Relaxed structures: R-3m BaTiF6(11-20) on C2/c SrSiO3(10-1)

3 cells of BaTiF6(11-20) on 1 of SrSiO3(10-1), with [0001] along [010]; the film is strained by +2.9% and −0.8% in the plane and −0.9% along its normal. The learned potential PET-MAD placed the film on the substrate, for up to three pairs of terminations. DFT then relaxed up to 6 Å on each side of the interface, with the rest of the substrate held and the rest of the film rigid, and the same atoms of each slab alone.

The interface (15 Ba, 90 F, 72 O, 24 Si, 24 Sr and 15 Ti atoms), relaxed in r2SCAN+rVV10:
240
Lattice="7.1194 0 0 0 13.0894 0 0 0 51.2" pbc="T T F"
O 2.652 4.014 6.859
O 0.899 10.55 6.858
Sr 1.597 2.084 7.849
Sr 1.968 8.631 7.849
Si 3.199 4.836 8.074
Si 0.361 11.38 8.073
O 4.858 4.779 8.298
O 5.822 11.328 8.302
O 2.848 6.376 8.408
O 0.72 12.918 8.403
O 6.605 2.725 8.541
O 4.081 9.27 8.534
Si 5.866 3.917 9.282
Si 4.815 10.461 9.282
Sr 5.453 0.608 9.421
O 2.6 3.989 9.433
Sr 5.224 7.15 9.42
O 0.963 10.532 9.431
O 2.925 1.468 10.032
O 0.639 8.012 10.029
O 6.627 5.027 10.151
O 4.05 11.567 10.151
O 4.903 3.101 10.391
O 5.778 9.644 10.388
Si 3.258 2.953 10.545
Si 0.304 9.496 10.543
Sr 1.66 5.887 10.851
Sr 1.899 12.432 10.85
O 6.477 0.153 11.509
O 4.201 6.697 11.51
O 2.894 3.55 11.973
O 0.666 10.095 11.971
Sr 5.401 4.478 12.56
Sr 5.278 11.023 12.56
Si 6.816 0.875 12.885
Si 3.863 7.42 12.885
O 1.352 0.754 13.07
O 2.208 7.298 13.07
O 0.46 5.364 13.226
O 3.1 11.909 13.226
O 6.443 2.378 13.264
O 4.236 8.922 13.264
Sr 1.78 3.199 14.104
Si 1.192 6.471 14.104
O 4.501 6.471 14.104
Sr 1.78 9.743 14.104
Si 2.368 13.016 14.104
O 6.178 13.016 14.104
O 4.236 4.02 14.944
O 6.443 10.565 14.944
O 3.1 1.034 14.983
O 0.46 7.578 14.983
O 2.208 5.644 15.139
O 1.352 12.189 15.139
Si 3.863 5.522 15.323
Si 6.816 12.067 15.323
Sr 5.278 1.92 15.649
Sr 5.401 8.464 15.649
O 0.657 2.791 16.263
O 2.903 9.335 16.263
O 4.216 6.254 16.696
O 6.463 12.799 16.696
Sr 1.841 0.581 17.311
Sr 1.718 7.125 17.311
Si 0.303 3.523 17.636
Si 3.256 10.068 17.636
O 5.767 3.401 17.821
O 4.912 9.946 17.821
O 4.02 1.466 17.977
O 0.676 5.025 18.015
O 6.659 8.011 17.977
O 2.884 11.57 18.015
O 0.942 2.574 18.855
Si 4.751 2.574 18.855
Sr 5.34 5.846 18.855
O 2.618 9.118 18.855
Si 5.928 9.118 18.855
Sr 5.34 12.391 18.855
O 0.676 0.122 19.696
O 4.02 3.681 19.734
O 2.884 6.667 19.696
O 6.659 10.226 19.734
O 5.767 1.747 19.89
O 4.912 8.291 19.89
Si 0.303 1.625 20.074
Si 3.256 8.169 20.074
Sr 1.841 4.571 20.404
Sr 1.717 11.124 20.386
O 6.383 5.475 21.015
O 4.303 12.048 21.034
O 2.916 8.907 21.446
O 0.652 2.352 21.453
Sr 5.233 3.179 22.108
Sr 5.41 9.757 22.09
Si 6.776 6.127 22.413
Si 3.88 12.676 22.438
O 1.305 5.987 22.524
O 2.233 12.515 22.517
O 3.092 4.1 22.737
O 0.459 10.609 22.668
O 6.443 7.623 22.898
O 4.193 1.075 22.953
Sr 1.827 8.478 23.5
Sr 1.692 1.919 23.577
O 6.151 5.12 23.583
Si 2.319 5.197 23.608
O 4.48 11.645 23.597
Si 1.178 11.729 23.556
O 0.408 12.944 24.213
O 3.02 6.411 24.349
O 6.403 2.716 24.591
O 1.327 4.308 24.58
O 4.158 9.281 24.618
O 2.123 10.852 24.588
Si 6.816 4.244 24.864
Si 3.761 10.814 24.881
Sr 5.128 7.046 25.123
Sr 5.557 0.468 25.204
O 4.113 11.706 26.142
O 6.38 5.033 26.167
F 6.72 11.451 26.757
F 3.75 4.165 26.952
F 1.62 0.03 27.126
F 1.378 2.849 27.126
F 6.242 8.367 27.074
F 3.895 7.175 27.299
F 6.209 0.652 27.788
Ti 0.349 12.303 28.158
F 3.719 2.041 28.328
Ti 2.625 3.584 28.265
F 1.608 5.18 28.277
Ba 6.193 3.734 28.383
F 3.972 9.48 28.361
F 1.45 10.791 28.425
Ti 5.072 8 28.52
Ba 1.508 7.891 28.566
Ba 3.779 12.302 28.562
F 6.158 6.498 28.748
F 6.234 11.672 29.45
F 1.257 0.052 29.621
F 3.782 4.386 29.565
F 1.536 2.945 29.685
F 6.229 8.906 29.657
F 3.933 7.341 29.84
F 6.128 2.079 30.733
F 3.854 0.653 30.842
F 6.31 4.91 30.849
F 1.444 6.462 30.778
F 1.595 9.301 30.806
F 3.855 10.806 30.81
Ba 1.462 1.426 31.979
F 6.317 7.246 31.994
F 1.576 11.597 32.01
Ti 5.034 1.41 32.089
F 3.937 2.919 32.061
F 1.448 4.274 32.129
Ti 0.303 5.745 32.096
Ba 3.864 5.712 32.052
Ti 2.697 10.098 32.105
Ba 6.261 10.203 32.06
F 6.147 12.989 32.08
F 3.826 8.627 32.162
F 3.905 0.651 33.37
F 6.164 2.178 33.37
F 6.278 5.014 33.37
F 1.417 6.541 33.37
F 1.532 9.377 33.37
F 3.79 10.904 33.37
F 1.529 2.836 34.424
F 3.79 4.359 34.423
F 3.902 7.199 34.424
F 6.163 8.723 34.423
F 6.275 11.562 34.424
F 1.417 13.086 34.423
F 6.282 0.709 35.723
F 3.786 2.12 35.712
Ti 2.661 3.596 35.718
Ba 6.22 3.601 35.717
F 1.536 5.072 35.723
F 6.159 6.483 35.712
Ba 1.474 7.964 35.717
Ti 5.034 7.96 35.718
F 3.909 9.436 35.723
F 1.413 10.847 35.712
Ti 0.288 12.323 35.718
Ba 3.847 12.327 35.717
F 1.532 2.833 37.011
F 3.79 4.359 37.011
F 3.905 7.196 37.011
F 6.164 8.723 37.011
F 6.278 11.559 37.011
F 1.417 13.086 37.011
F 3.902 0.654 38.065
F 6.163 2.178 38.064
F 6.275 5.017 38.065
F 1.417 6.541 38.064
F 1.529 9.38 38.065
F 3.79 10.904 38.064
Ba 1.474 1.419 39.358
Ti 5.034 1.415 39.358
F 3.909 2.891 39.364
F 1.413 4.302 39.353
Ti 0.288 5.778 39.358
Ba 3.847 5.782 39.358
F 6.282 7.254 39.364
F 3.786 8.665 39.353
Ti 2.661 10.141 39.358
Ba 6.22 10.146 39.358
F 1.536 11.617 39.364
F 6.159 13.028 39.353
F 3.913 0.648 40.641
F 6.153 2.174 40.646
F 6.287 5.011 40.641
F 1.406 6.537 40.646
F 1.54 9.374 40.641
F 3.779 10.901 40.646
F 1.545 2.903 41.747
F 3.918 7.266 41.747
F 6.291 11.629 41.747
F 3.778 4.31 41.757
F 6.151 8.673 41.757
F 1.405 13.036 41.757
Ba 6.22 3.603 42.916
Ba 1.474 7.966 42.916
Ba 3.847 12.329 42.916
F 6.376 0.824 43.117
F 3.686 2.01 43.095
Ti 2.659 3.6 43.128
F 1.629 5.187 43.117
F 6.06 6.373 43.095
Ti 5.032 7.963 43.128
F 4.003 9.55 43.117
F 1.313 10.736 43.095
Ti 0.286 12.326 43.128
F 1.404 2.98 44.315
F 3.91 4.21 44.324
F 3.777 7.343 44.315
F 6.284 8.573 44.324
F 6.15 11.706 44.315
F 1.537 12.937 44.324

The strained slab of R-3m BaTiF6(11-20) alone (15 Ba, 90 F and 15 Ti atoms), relaxed in r2SCAN+rVV10:
120
Lattice="7.1194 0 0 0 13.0894 0 0 0 30.72" pbc="T T F"
F 1.394 2.98 6.769
F 3.923 4.204 6.761
F 3.767 7.346 6.767
F 6.299 8.566 6.762
F 6.143 11.705 6.768
F 1.551 12.931 6.762
Ti 2.658 3.599 7.945
Ti 5.033 7.963 7.944
Ti 0.287 12.324 7.946
F 6.384 0.827 7.977
F 3.678 2.006 7.992
F 1.639 5.193 7.974
F 6.049 6.367 7.99
F 4.018 9.558 7.975
F 1.308 10.732 7.991
Ba 6.217 3.596 8.198
Ba 1.472 7.959 8.198
Ba 3.847 12.324 8.198
F 1.538 2.909 9.329
F 3.778 4.304 9.322
F 3.912 7.273 9.328
F 6.154 8.664 9.322
F 6.287 11.632 9.329
F 1.407 13.03 9.322
F 3.915 0.653 10.457
F 6.155 2.165 10.453
F 6.288 5.016 10.457
F 1.409 6.528 10.452
F 1.542 9.379 10.457
F 3.782 10.891 10.452
Ba 1.476 1.416 11.667
F 3.913 2.901 11.736
F 1.413 4.288 11.745
Ba 3.849 5.78 11.666
F 6.287 7.264 11.737
F 3.787 8.652 11.744
Ba 6.222 10.142 11.667
F 1.54 11.627 11.736
F 6.16 13.015 11.744
Ti 5.036 1.412 11.764
Ti 0.289 5.775 11.764
Ti 2.663 10.139 11.764
F 3.905 0.651 13.03
F 6.164 2.177 13.03
F 6.278 5.014 13.03
F 1.418 6.541 13.03
F 1.532 9.377 13.03
F 3.791 10.904 13.03
F 1.529 2.835 14.084
F 3.79 4.359 14.083
F 3.902 7.198 14.084
F 6.163 8.722 14.083
F 6.275 11.562 14.084
F 1.417 13.085 14.083
F 6.282 0.709 15.383
F 3.786 2.12 15.371
Ti 2.661 3.596 15.377
Ba 6.221 3.6 15.376
F 1.536 5.072 15.383
F 6.159 6.483 15.371
Ba 1.474 7.964 15.376
Ti 5.034 7.959 15.377
F 3.909 9.435 15.383
F 1.413 10.846 15.371
Ti 0.288 12.322 15.377
Ba 3.847 12.327 15.376
F 1.532 2.832 16.671
F 3.791 4.359 16.67
F 3.905 7.195 16.671
F 6.164 8.722 16.67
F 6.278 11.559 16.671
F 1.418 13.085 16.67
F 3.902 0.654 17.725
F 6.163 2.178 17.724
F 6.275 5.017 17.725
F 1.417 6.541 17.724
F 1.529 9.38 17.725
F 3.79 10.904 17.724
Ba 1.474 1.419 19.017
Ti 5.034 1.415 19.018
F 3.909 2.89 19.023
F 1.413 4.301 19.012
Ti 0.288 5.778 19.018
Ba 3.847 5.782 19.017
F 6.282 7.254 19.023
F 3.786 8.665 19.012
Ti 2.661 10.141 19.018
Ba 6.221 10.145 19.017
F 1.536 11.617 19.023
F 6.159 13.028 19.012
F 3.914 0.647 20.301
F 6.153 2.174 20.305
F 6.287 5.011 20.301
F 1.407 6.537 20.305
F 1.54 9.374 20.301
F 3.78 10.9 20.305
F 1.545 2.903 21.407
F 3.778 4.309 21.416
F 3.918 7.266 21.407
F 6.151 8.673 21.416
F 6.291 11.629 21.407
F 1.405 13.036 21.416
Ba 6.22 3.602 22.575
Ba 1.474 7.965 22.575
Ba 3.847 12.329 22.575
F 6.376 0.824 22.776
F 3.687 2.01 22.754
Ti 2.66 3.599 22.788
F 1.63 5.187 22.776
F 6.06 6.373 22.754
Ti 5.033 7.963 22.788
F 4.003 9.55 22.776
F 1.314 10.736 22.754
Ti 0.286 12.326 22.788
F 1.404 2.979 23.975
F 3.911 4.21 23.984
F 3.777 7.343 23.975
F 6.284 8.573 23.984
F 6.151 11.706 23.975
F 1.537 12.936 23.984
